Relaxed surfaces of ThMo6Se8 (R-3)

Miller indices refer to the conventional cell with roughly a = 9.4 Å, c = 11.8 Å. A slab's termination, or an adsorbate's site, needn't be the most stable one. Unless it was free, the lattice is the bulk crystal's, which may come from another functional.

A (11-20) slab (18 Mo, 24 Se and 3 Th atoms), relaxed in r2SCAN+rVV10:
45
Lattice="6.7496 0 0 0.2886 9.6426 0 0 0 31.0818" pbc="T T F"
Se 4.205 0.517 7.77
Se 0.863 0.371 8.904
Mo 3.225 8.596 9.291
Se 5.37 7.112 9.56
Mo 3 1.451 9.803
Mo 5.187 0.033 10.085
Se 5.175 2.586 10.518
Se 1.923 6.972 10.739
Th 6.704 4.933 11.182
Mo 1.926 9.516 11.385
Mo 4.084 8.005 11.683
Se 1.759 2.512 11.834
Mo 3.943 0.998 12.235
Se 4.31 5.491 12.586
Se 6.255 9.065 12.603
Se 0.958 5.513 13.818
Se 2.814 9.065 13.8
Mo 2.955 3.873 13.986
Se 5.168 2.393 14.252
Mo 3.158 6.489 14.72
Mo 5.283 4.902 14.887
Th 0 0 15.541
Se 1.676 2.314 15.484
Se 5.362 7.329 15.598
Mo 1.755 4.74 16.195
Mo 3.88 3.154 16.362
Se 1.87 7.25 16.829
Mo 4.084 5.77 17.096
Se 4.225 0.578 17.282
Se 6.081 4.129 17.264
Se 0.783 0.578 18.479
Se 2.728 4.152 18.496
Mo 3.095 8.644 18.847
Se 5.28 7.131 19.247
Mo 2.954 1.638 19.398
Mo 5.113 0.127 19.697
Th 0.334 4.709 19.9
Se 5.115 2.67 20.343
Se 1.863 7.057 20.564
Mo 1.851 9.61 20.997
Mo 4.038 8.191 21.279
Se 1.668 2.53 21.522
Mo 3.813 1.046 21.791
Se 6.175 9.272 22.178
Se 2.833 9.126 23.312

A (10-11) slab (24 Mo, 32 Se and 4 Th atoms), relaxed in r2SCAN+rVV10:
60
Lattice="6.7496 0 0 0.2886 13.4962 0 0 0 29.1132" pbc="T T F"
Se 5.187 2.862 8.523
Se 5.289 9.358 8.563
Se 1.938 2.016 8.959
Se 1.911 8.329 9.327
Se 4.347 12.735 9.316
Mo 3.19 10.47 9.392
Mo 3.15 4.101 9.477
Se 4.605 6.109 9.602
Th 6.471 0.613 9.742
Se 1.108 11.6 10.135
Se 1.061 5.276 10.307
Mo 3.884 1.816 10.609
Mo 4.081 8.443 10.629
Mo 5.41 10.74 10.711
Mo 5.403 4.05 10.843
Mo 1.781 3.082 11.469
Mo 1.926 9.63 11.546
Mo 3.246 11.984 11.638
Mo 3.209 5.318 11.727
Se 6.265 8.541 11.978
Se 6.082 1.861 12.211
Se 2.545 0.957 12.753
Se 2.868 7.69 12.936
Mo 4.24 9.868 12.937
Se 5.467 12.094 12.865
Mo 4.016 3.12 12.969
Se 5.354 5.26 13.059
Se 1.847 4.395 13.714
Se 2.002 11.072 13.735
Th 0.31 7.107 14.388
Th 0.412 13.419 14.725
Se 5.335 2.636 15.399
Se 5.469 9.455 15.379
Se 1.829 1.771 16.054
Mo 3.167 3.911 16.144
Se 2.004 8.433 16.248
Mo 3.231 10.659 16.176
Se 4.603 12.837 16.178
Se 4.638 6.073 16.36
Se 1.101 5.17 16.902
Se 1.206 11.985 17.135
Mo 3.974 1.713 17.387
Mo 4.225 8.543 17.475
Mo 5.401 3.949 17.645
Mo 5.545 10.896 17.567
Mo 1.779 2.98 18.271
Mo 2.061 9.787 18.402
Mo 3.299 5.215 18.504
Mo 3.39 12.084 18.484
Se 6.121 1.754 18.806
Se 6.363 8.927 18.978
Th 0.711 6.418 19.372
Se 2.577 0.921 19.511
Mo 4.033 2.929 19.637
Mo 4.281 10.057 19.722
Se 3.124 7.792 19.797
Se 5.56 12.197 19.786
Se 5.244 5.015 20.154
Se 1.996 4.168 20.59
Se 2.182 11.169 20.55

A (01-12) slab (18 Mo, 24 Se and 3 Th atoms), relaxed in r2SCAN+rVV10:
45
Lattice="6.7496 0 0 0 9.4428 0 0 0 30.2821" pbc="T T F"
Se 4.946 0.052 7.693
Se 1.582 8.291 7.856
Mo 2.824 0.899 8.737
Mo 3.648 8.022 9.294
Se 0.634 1.874 9.669
Se 4.044 3.087 9.669
Mo 4.959 0.668 10.18
Mo 1.403 8.826 10.359
Th 6.706 4.596 10.537
Se 5.732 7.57 10.739
Se 2.297 6.417 10.854
Mo 2.678 1.544 11.309
Mo 3.575 8.549 11.911
Se 4.89 4.701 12.624
Se 4.877 1.176 12.753
Se 1.407 3.471 12.754
Se 1.381 9.423 12.831
Mo 2.698 5.593 13.495
Mo 3.631 3.177 14.187
Se 0.525 6.523 14.517
Se 3.959 7.715 14.493
Mo 4.854 5.366 15.045
Th 6.461 0 15.141
Mo 1.318 4.077 15.237
Se 2.213 1.728 15.79
Se 5.647 2.92 15.765
Mo 2.541 6.266 16.095
Mo 3.474 3.85 16.787
Se 4.792 0.02 17.451
Se 4.765 5.972 17.528
Se 1.296 8.267 17.529
Se 1.282 4.742 17.658
Mo 2.598 0.893 18.371
Mo 3.494 7.898 18.973
Se 3.876 3.026 19.428
Se 0.441 1.872 19.543
Th 6.216 4.846 19.745
Mo 4.769 0.617 19.923
Mo 1.213 8.775 20.102
Se 2.128 6.355 20.614
Se 5.538 7.568 20.613
Mo 2.524 1.421 20.988
Mo 3.349 8.544 21.545
Se 4.591 1.152 22.426
Se 1.227 9.391 22.589

A (21-31) slab (24 Mo, 32 Se and 4 Th atoms), relaxed in r2SCAN+rVV10 with the first 27 atoms held:
60
Lattice="6.7496 0 0 0.4328 15.215 0 0 0 29.9447" pbc="T T F"
Mo 4.206 8.15 12.236
Se 2.007 9.662 12.383
Se 2.12 14.482 12.697
Mo 5.291 1.922 12.883
Mo 3.156 3.476 13.147
Se 2.784 6.195 13.158
Se 4.687 12.326 13.794
Mo 4.316 15.045 13.806
Mo 1.747 1.384 14.069
Se 5.351 4.039 14.255
Se 5.464 8.859 14.569
Mo 3.265 10.372 14.716
Se 1.253 11.972 14.938
Se 6.073 0.501 15.007
Th 0.289 6.236 14.972
Mo 4.061 2.101 15.228
Se 1.863 3.613 15.376
Se 1.976 8.434 15.69
Mo 5.58 11.089 15.875
Mo 3.444 12.643 16.139
Se 2.64 0.147 16.15
Se 4.543 6.278 16.787
Mo 4.171 8.997 16.798
Mo 2.036 10.55 17.062
Se 5.64 13.205 17.247
Se 5.319 2.811 17.561
Mo 3.121 4.323 17.709
Se 4.594 9.646 7.979
Se 5.336 6.091 8.264
Mo 3.304 7.596 8.649
Se 1.189 8.984 8.895
Se 2.14 5.468 9.08
Mo 5.53 8.157 9.862
Th 6.624 4.512 10.25
Mo 3.317 9.58 10.179
Mo 4.084 5.995 10.639
Se 4.228 3.129 10.757
Mo 1.926 7.478 10.934
Se 5.472 10.234 11.28
Se 5.615 14.914 11.5
Mo 3.046 1.157 11.776
Se 0.988 2.578 11.952
Se 6.287 6.69 12.002
Th 7.066 12.295 12.346
Th 0.27 0.221 17.711
Se 1.11 5.955 17.911
Se 6.339 9.757 17.998
Mo 4.307 11.237 18.161
Se 2.178 12.783 18.438
Se 1.908 2.226 18.797
Mo 5.453 5.089 18.894
Mo 3.299 6.639 19.143
Se 2.926 9.326 19.093
Mo 4.099 3.035 19.841
Mo 1.915 4.488 20.069
Se 5.478 7.213 20.305
Se 6.235 3.768 21.043
Mo 4.155 5.246 21.161
Se 2.05 6.676 21.338
Se 2.909 3.214 22.06
